Relaxed structures from a DFT study of interstitial O in amorphous Ga-Zn oxide (Ga:Zn = 5:1)

They can include metastable forms and reference structures, such as a clean host or a free molecule. Learned potentials proposed many of the starting structures, and made any amorphous part.

A periodic cell (Ga60O103Zn12, charge -2), relaxed in HSE06:
175
Lattice="12.8622 0 0 0 12.8622 0 0 0 12.8622" pbc="T T T"
O 10.674 0.865 0.127
Ga 4.386 1.581 0.052
O 2.644 2.175 0.1
Ga 9.338 4.27 0.132
O 12.284 6.556 0.123
O 9.617 8.214 0.098
O 2.164 5.724 0.37
O 6.731 8.254 0.436
O 7.609 0.897 0.467
Ga 2.564 9.874 0.498
O 7.984 5.51 0.591
O 4.964 5.943 0.631
O 1.122 8.725 0.795
Ga 8.237 7.239 0.923
O 3.883 8.675 1.014
Ga 9.861 9.866 0.953
O 5.749 11.014 0.977
O 0.468 0.345 1.112
O 9.155 2.81 1.267
O 2.838 11.511 1.284
O 0.439 3.97 1.498
O 10.51 4.92 1.627
Ga 3.518 5.504 1.61
Ga 11.579 0.714 1.702
Ga 12.225 5.492 1.727
Ga 6.679 9.627 1.738
O 4.501 1.038 1.847
O 8.355 10.413 1.848
Ga 7.764 1.904 2.15
Zn 4.612 11.995 2.189
Zn 12.775 8.513 2.287
O 10.993 9.322 2.296
O 3.356 3.804 2.425
O 10.818 12.119 2.439
Ga 1.641 12.459 2.393
O 6.316 3.092 2.495
Ga 1.553 3.228 2.715
O 8.475 7.746 2.659
Ga 10.145 3.438 2.794
Ga 4.647 2.516 2.908
O 0.601 10.995 2.863
O 11.402 2.021 3.01
O 12.827 6.667 3.016
Zn 4.071 8.29 2.981
O 3.241 6.499 3.133
Zn 9.005 11.816 3.071
O 7.705 0.343 3.237
O 1.751 1.492 3.218
O 5.937 8.778 3.183
O 6.003 5.853 3.337
Ga 11.715 10.891 3.573
O 8.552 3.041 3.683
Ga 7.231 4.338 3.743
Ga 9.612 8.742 3.824
Ga 7.045 7.371 4.005
O 5.321 11.75 4.047
O 2.556 12.095 4.081
O 3.214 9.548 4.192
O 1.174 4.266 4.251
O 10.874 4.44 4.269
O 12.785 9.199 4.274
O 10.014 10.523 4.322
Ga 1.527 10.24 4.37
Ga 2.154 5.834 4.456
O 8.161 5.769 4.542
Ga 2.733 0.924 4.71
O 4.261 1.94 4.685
O 10.634 7.449 4.72
Ga 6.78 12.623 4.709
Zn 11.318 1.285 4.836
Ga 5.096 5.592 4.946
Ga 12.502 7.421 4.903
Ga 9.864 5.802 5.045
O 8.116 8.581 5.002
O 12.155 12.332 4.98
O 5.983 3.99 5.114
Ga 4.385 10.612 5.145
Ga 12.419 4.224 5.209
O 1.507 7.296 5.267
O 9.703 0.689 5.677
O 3.445 5.226 5.688
O 5.673 7.139 5.654
O 7.808 11.459 5.698
Zn 9.886 11.655 5.98
O 6.576 1.03 6.067
Ga 5.516 2.554 6.071
O 12.395 2.621 6.076
O 12.412 5.806 6.068
Ga 7.33 9.746 6.135
O 1.264 10.639 6.23
O 1.74 0.94 6.255
O 5.517 9.636 6.253
Ga 0.537 12.366 6.303
Ga 8.366 1.334 6.712
O 3.777 11.507 6.687
O 8.007 3.079 6.927
O 9.996 5.533 6.891
O 3.063 8.625 7.038
Ga 1.505 7.622 7.109
Ga 4.815 7.961 7.069
O 12.53 8.049 7.078
O 10.668 10.345 7.128
Ga 0.953 2.336 7.202
Ga 3.433 4.937 7.549
O 4.742 3.277 7.572
Ga 11.441 6.576 7.619
Zn 12.487 10.064 7.618
Ga 9.075 4.219 7.742
Ga 2.55 10.302 7.673
O 7.865 9.192 7.821
O 2.09 3.644 7.871
O 12.853 12.151 8.005
O 4.702 6.194 8.138
Ga 4.916 11.739 8.146
O 1.998 6.243 8.196
Ga 9.625 9.428 8.248
O 8.828 0.509 8.329
O 10.093 7.677 8.591
O 1.163 9.476 8.743
O 6.558 11.236 8.689
O 4.557 0.523 8.762
O 5.111 8.602 8.843
O 0.713 1.779 8.934
O 10.146 3.296 8.949
O 8.135 5.271 8.973
Ga 4.907 2.276 9.123
O 12.133 5.721 9.119
O 3.552 10.855 9.186
Ga 9.794 1.569 9.449
Ga 6.688 9.475 9.37
Zn 8.089 12.053 9.586
Ga 0.103 0.034 9.692
Ga 1.867 3.012 9.698
Ga 0.998 6.027 9.716
Ga 8.786 6.892 9.662
Ga 5.401 6.855 9.795
O 9.491 10.486 9.766
O 6.568 2.513 9.856
Ga 7.11 4.258 10.107
O 7.238 7.773 10.06
O 11.344 0.905 10.232
O 3.468 2.381 10.249
Zn 10.91 4.677 10.2
Zn 3.419 0.177 10.341
Ga 3.974 9.477 10.442
O 12.542 11.142 10.491
O 1.452 4.52 10.641
Ga 0.729 9.472 10.562
O 5.824 5.343 10.746
O 1.592 0.062 10.913
O 1.139 7.489 10.855
O 8.841 1.244 11.011
O 9.917 6.272 11.004
O 5.617 10.117 10.992
Ga 10.88 10.543 10.958
O 4.333 7.71 11.124
O 11.76 8.896 11.211
O 2.404 9.853 11.48
O 7.666 11.864 11.484
O 7.999 3.765 11.659
O 4.721 0.077 11.846
Ga 7.268 2.041 11.791
Ga 11.362 2.034 11.766
O 10.747 3.741 11.844
O 0.274 2.374 11.866
Ga 10.973 7.417 11.97
Ga 5.98 11.568 12.097
Ga 9.021 12.816 12.444
Ga 1.322 1.008 12.46
O 5.693 2.783 12.532
O 10.123 11.157 12.528
Zn 1.415 3.918 12.567
Zn 6.243 4.7 12.744
Ga 1.192 7.155 12.67
Ga 5.026 7.661 12.835
